Relaxed structures from a DFT study of these cases:
- interstitial He in TiN (Fm-3m)
- a neutral N vacancy in TiN (Fm-3m)
- He trapped at a vacancy of N in TiN (Fm-3m)
- a neutral Ti vacancy in TiN (Fm-3m)
- He trapped at a vacancy of Ti in TiN (Fm-3m)
- He migration by the interstitial mechanism in TiN (Fm-3m)

They can include metastable forms, forms that only their symmetry keeps from distorting, and reference structures, such as a clean host or a free molecule. Many lattices were held, and may come from another functional. Learned potentials proposed many of the starting structures, and made any amorphous part.

A supercell (1 He, 64 N and 64 Ti atoms), relaxed in r2SCAN:
129
Lattice="0 8.4819 8.4819 8.4819 0 8.4819 8.4819 8.4819 0" pbc="T T T"
N 2.052 2.053 2.053
N 4.298 4.3 2.065
N 6.366 6.367 2.12
N 8.476 8.477 2.121
He 3.168 3.172 3.166
N 6.369 4.24 4.24
Ti 8.472 4.237 4.237
N 4.239 6.369 4.24
Ti 6.365 6.366 4.248
N 8.484 6.36 4.242
Ti 10.606 6.371 4.239
Ti 4.236 8.473 4.238
N 6.359 8.485 4.243
Ti 8.477 8.479 4.246
N 10.603 8.473 4.24
Ti 6.37 10.606 4.239
N 8.472 10.604 4.241
N 4.299 2.067 4.299
N 2.065 4.299 4.299
Ti 4.311 4.311 4.313
Ti 10.531 10.532 4.316
N 6.366 2.12 6.367
N 4.239 4.24 6.37
Ti 6.366 4.248 6.367
N 8.484 4.242 6.36
Ti 10.605 4.238 6.371
N 2.119 6.367 6.367
Ti 4.247 6.366 6.367
N 6.365 6.366 6.366
Ti 8.479 6.364 6.364
N 10.602 6.36 6.36
N 4.241 8.485 6.36
Ti 6.363 8.479 6.365
N 8.478 8.479 6.366
Ti 10.595 8.478 6.364
N 12.723 8.478 6.367
Ti 4.238 10.606 6.371
N 6.359 10.603 6.36
Ti 8.477 10.596 6.363
N 10.604 10.605 6.372
Ti 12.732 10.593 6.375
N 8.477 12.724 6.367
Ti 10.592 12.733 6.375
N 8.476 2.121 8.478
N 6.358 4.242 8.485
Ti 8.478 4.245 8.479
N 10.603 4.24 8.474
N 4.241 6.359 8.485
Ti 6.363 6.364 8.48
N 8.478 6.365 8.479
Ti 10.596 6.363 8.479
N 12.723 6.367 8.478
N 2.12 8.477 8.478
Ti 4.244 8.478 8.479
N 6.364 8.479 8.479
Ti 8.481 8.482 8.483
N 10.602 8.484 8.484
Ti 12.724 8.486 8.486
N 14.841 8.483 8.483
N 4.239 10.604 8.474
Ti 6.362 10.597 8.478
N 8.483 10.603 8.484
Ti 10.607 10.607 8.472
N 12.724 10.602 8.49
Ti 14.838 10.602 8.486
N 6.366 12.723 8.478
Ti 8.485 12.726 8.486
N 10.601 12.725 8.49
Ti 12.717 12.718 8.474
N 8.482 14.842 8.483
Ti 10.601 14.839 8.486
Ti 10.529 4.317 10.531
Ti 4.316 10.53 10.532
Ti 6.37 4.238 10.607
N 8.472 4.24 10.605
Ti 4.237 6.372 10.607
N 6.359 6.359 10.604
Ti 8.477 6.364 10.597
N 10.604 6.372 10.605
Ti 12.732 6.375 10.593
N 4.239 8.473 10.605
Ti 6.363 8.478 10.596
N 8.483 8.484 10.604
Ti 10.606 8.471 10.608
N 12.724 8.489 10.603
Ti 14.839 8.485 10.602
N 6.371 10.605 10.605
Ti 8.471 10.607 10.607
N 10.601 10.602 10.602
Ti 12.724 10.6 10.601
N 14.835 10.601 10.602
Ti 16.949 10.594 10.595
Ti 6.375 12.733 10.593
N 8.489 12.725 10.603
Ti 10.599 12.725 10.601
N 12.723 12.724 10.602
Ti 8.484 14.84 10.602
N 10.6 14.836 10.602
Ti 10.593 16.95 10.595
N 8.476 6.367 12.724
Ti 10.592 6.375 12.733
N 6.366 8.478 12.724
Ti 8.485 8.486 12.726
N 10.602 8.489 12.725
Ti 6.374 10.593 12.733
N 8.488 10.602 12.725
Ti 10.599 10.6 12.726
N 12.723 10.601 12.724
N 10.601 12.724 12.725
Ti 12.725 12.725 12.726
N 14.837 12.724 12.724
Ti 16.952 12.732 12.734
N 12.723 14.838 12.725
Ti 14.839 14.841 12.726
Ti 12.732 16.954 12.733
N 8.482 8.483 14.843
Ti 10.6 8.486 14.84
Ti 8.485 10.601 14.841
N 10.601 10.601 14.836
N 12.723 12.724 14.838
Ti 14.84 12.726 14.841
Ti 12.725 14.841 14.841
N 14.844 14.845 14.845
Ti 16.959 14.849 14.849
Ti 14.849 16.959 14.85
Ti 10.594 10.594 16.951
Ti 12.732 12.733 16.954
Ti 14.848 14.849 16.96
Ti 16.958 16.959 16.958

A supercell (1 He, 63 N and 64 Ti atoms), relaxed in r2SCAN:
128
Lattice="0 8.4819 8.4819 8.4819 0 8.4819 8.4819 8.4819 0" pbc="T T T"
Ti 0.005 0.005 0.005
Ti 4.236 4.236 0.004
N 4.234 4.241 2.122
Ti 6.354 4.253 2.12
Ti 4.243 6.349 2.121
N 6.359 6.363 2.12
Ti 8.468 6.368 2.125
Ti 6.374 8.48 2.126
N 8.481 8.488 2.12
He 2.648 1.593 2.652
N 4.233 2.115 4.234
Ti 0.003 4.236 4.237
N 2.12 4.241 4.235
Ti 4.236 4.23 4.237
N 6.362 4.241 4.242
Ti 2.12 6.349 4.244
N 4.242 6.362 4.242
Ti 6.359 6.363 4.247
N 8.479 6.36 4.243
N 6.36 8.479 4.242
Ti 8.492 8.485 4.239
N 10.607 8.488 4.236
Ti 6.371 10.6 4.245
N 8.479 10.602 4.236
Ti 6.365 2.119 4.26
Ti 10.601 6.354 4.257
Ti 10.575 10.631 4.407
Ti 4.259 2.118 6.366
N 6.362 2.121 6.363
Ti 8.472 2.12 6.37
N 4.241 4.241 6.363
N 8.48 4.242 6.361
Ti 10.604 4.247 6.367
Ti 2.119 4.253 6.354
Ti 6.359 4.251 6.36
N 2.119 6.363 6.36
Ti 4.246 6.363 6.36
N 6.361 6.362 6.362
Ti 8.474 6.361 6.359
N 10.602 6.359 6.364
Ti 2.124 8.48 6.375
N 4.241 8.48 6.362
Ti 6.358 8.473 6.359
N 8.481 8.48 6.362
Ti 10.6 8.466 6.368
N 12.725 8.481 6.366
Ti 4.244 10.6 6.372
N 6.36 10.602 6.361
Ti 8.47 10.6 6.357
N 10.596 10.609 6.394
N 8.479 12.726 6.362
Ti 6.369 2.12 8.472
N 8.486 2.118 8.487
N 6.361 4.242 8.48
Ti 8.486 4.235 8.487
N 10.602 4.237 8.485
Ti 2.124 6.367 8.469
N 4.242 6.36 8.479
Ti 6.358 6.361 8.475
N 8.48 6.359 8.481
Ti 10.603 6.356 8.475
N 12.724 6.362 8.482
N 2.12 8.488 8.482
Ti 4.238 8.485 8.493
N 6.361 8.48 8.482
Ti 8.487 8.488 8.487
N 10.603 8.477 8.484
Ti 12.715 8.488 8.483
N 14.842 8.481 8.482
N 4.235 10.602 8.48
Ti 6.356 10.601 8.471
N 8.48 10.605 8.481
Ti 10.6 10.597 8.473
N 12.725 10.604 8.485
N 6.361 12.726 8.48
Ti 8.484 12.718 8.485
N 10.602 12.723 8.481
Ti 12.718 12.719 8.486
N 8.479 14.841 8.48
Ti 6.366 4.247 10.605
N 8.484 4.238 10.603
Ti 10.595 4.332 10.596
Ti 4.256 6.355 10.602
N 6.363 6.359 10.602
Ti 8.475 6.356 10.604
N 10.599 6.372 10.6
N 4.235 8.489 10.608
Ti 6.366 8.466 10.601
N 8.483 8.477 10.604
Ti 10.599 8.473 10.6
N 12.726 8.48 10.602
Ti 4.405 10.631 10.576
N 6.393 10.608 10.597
Ti 8.472 10.597 10.601
N 10.603 10.602 10.603
Ti 12.729 10.605 10.605
N 14.831 10.604 10.599
Ti 16.874 10.609 10.596
N 8.48 12.723 10.603
Ti 10.606 12.732 10.608
N 12.726 12.721 10.599
N 10.595 14.811 10.596
Ti 10.573 16.798 10.574
N 8.48 6.362 12.725
N 6.366 8.481 12.725
Ti 8.483 8.488 12.716
N 10.601 8.479 12.726
Ti 12.717 8.489 12.719
N 8.484 10.604 12.726
Ti 10.604 10.604 12.73
N 12.726 10.601 12.727
Ti 8.485 12.719 12.719
N 10.598 12.72 12.727
Ti 12.716 12.719 12.717
N 14.844 12.723 12.723
N 12.722 14.839 12.723
Ti 14.843 14.845 12.73
Ti 12.732 16.953 12.733
N 8.481 8.481 14.843
N 10.598 10.604 14.831
N 12.723 12.723 14.845
Ti 14.842 12.73 14.844
Ti 12.729 14.845 14.844
N 14.843 14.844 14.844
Ti 16.956 14.845 14.843
Ti 14.843 16.954 14.844
Ti 10.594 10.607 16.874
Ti 14.842 14.845 16.957

A supercell (1 He, 64 N and 63 Ti atoms), relaxed in r2SCAN:
128
Lattice="0 8.4819 8.4819 8.4819 0 8.4819 8.4819 8.4819 0" pbc="T T T"
Ti 2.073 2.072 -0.001
Ti 4.239 4.241 0
Ti -0.001 2.074 2.074
N 2.117 2.118 2.118
N 4.24 4.242 2.118
N 6.362 6.363 2.118
Ti 8.48 6.406 2.075
Ti 6.406 8.481 2.076
Ti 10.554 8.481 2.075
N 8.481 8.483 2.214
Ti 4.239 0 4.241
N 4.24 2.118 4.242
N 2.117 4.242 4.242
Ti 4.238 4.239 4.239
N 6.363 4.241 4.242
Ti 8.481 4.241 4.241
N 4.24 6.364 4.242
Ti 6.363 6.365 4.239
N 8.481 6.363 4.235
Ti 10.596 6.364 4.241
Ti 4.239 8.482 4.241
N 6.362 8.482 4.235
N 10.6 8.482 4.234
Ti 6.363 10.598 4.241
N 8.48 10.601 4.234
Ti 10.597 10.598 4.239
Ti 8.481 8.482 4.29
Ti 6.407 0.001 6.407
N 6.362 2.118 6.363
Ti 8.48 2.075 6.407
N 4.24 4.242 6.364
Ti 6.364 4.239 6.365
N 8.481 4.235 6.364
Ti 10.596 4.241 6.364
N 2.116 6.364 6.363
Ti 4.237 6.365 6.365
N 6.359 6.361 6.361
Ti 8.479 6.36 6.361
N 10.603 6.361 6.361
Ti 12.724 6.366 6.366
N 4.233 8.482 6.364
Ti 6.359 8.482 6.361
N 8.48 8.481 6.38
Ti 10.6 8.483 6.362
N 12.728 8.482 6.363
Ti 4.239 10.598 6.365
N 6.359 10.605 6.36
Ti 8.48 10.602 6.362
N 10.602 10.604 6.359
Ti 12.722 10.599 6.366
Ti 6.365 12.725 6.366
N 8.481 12.73 6.363
Ti 10.598 12.723 6.366
N 8.481 2.214 8.483
Ti 4.24 4.241 8.482
N 6.362 4.235 8.482
N 10.6 4.234 8.482
Ti 8.481 4.291 8.482
Ti 2.074 6.408 8.482
N 4.233 6.364 8.482
Ti 6.359 6.361 8.482
N 8.48 6.38 8.482
Ti 10.601 6.362 8.482
N 12.728 6.362 8.482
Ti 14.888 6.409 8.482
N 2.212 8.483 8.483
Ti 4.289 8.482 8.482
N 6.378 8.482 8.482
Ti 8.481 8.482 8.482
N 10.583 8.482 8.482
Ti 12.672 8.482 8.481
N 14.748 8.481 8.482
He 16.961 8.481 8.482
N 4.233 10.601 8.482
Ti 6.36 10.602 8.482
N 8.481 10.584 8.482
Ti 10.602 10.603 8.482
N 12.727 10.6 8.482
Ti 14.887 10.556 8.482
N 6.361 12.73 8.482
Ti 8.48 12.673 8.482
N 10.599 12.729 8.482
N 8.48 14.749 8.481
Ti 6.363 4.241 10.598
N 8.48 4.234 10.601
Ti 10.596 4.239 10.598
Ti 4.239 6.364 10.598
N 6.359 6.36 10.605
Ti 8.48 6.362 10.602
N 10.602 6.359 10.604
Ti 12.722 6.366 10.6
N 4.233 8.482 10.601
Ti 6.361 8.482 10.603
N 8.481 8.482 10.584
Ti 10.601 8.482 10.604
N 12.727 8.482 10.6
Ti 4.237 10.598 10.598
N 6.358 10.603 10.603
Ti 8.481 10.603 10.603
N 10.602 10.603 10.603
Ti 12.724 10.599 10.599
N 14.845 10.6 10.601
Ti 6.365 12.723 10.6
N 8.48 12.729 10.6
Ti 10.598 12.725 10.599
N 12.721 12.722 10.6
N 10.599 14.846 10.601
Ti 8.48 4.241 12.723
Ti 6.364 6.366 12.726
N 8.481 6.362 12.729
Ti 10.598 6.366 12.723
N 6.361 8.482 12.73
Ti 8.48 8.482 12.674
N 10.599 8.482 12.729
Ti 6.365 10.599 12.723
N 8.48 10.6 12.729
Ti 10.598 10.599 12.725
N 12.721 10.6 12.723
N 10.599 12.722 12.722
Ti 12.723 12.725 12.725
N 14.844 12.722 12.722
N 12.721 14.846 12.722
N 8.479 8.482 14.75
N 10.599 10.601 14.846
N 12.721 12.722 14.846
N 14.844 14.846 14.846
Ti 8.48 6.408 14.89
Ti 10.555 8.483 14.888
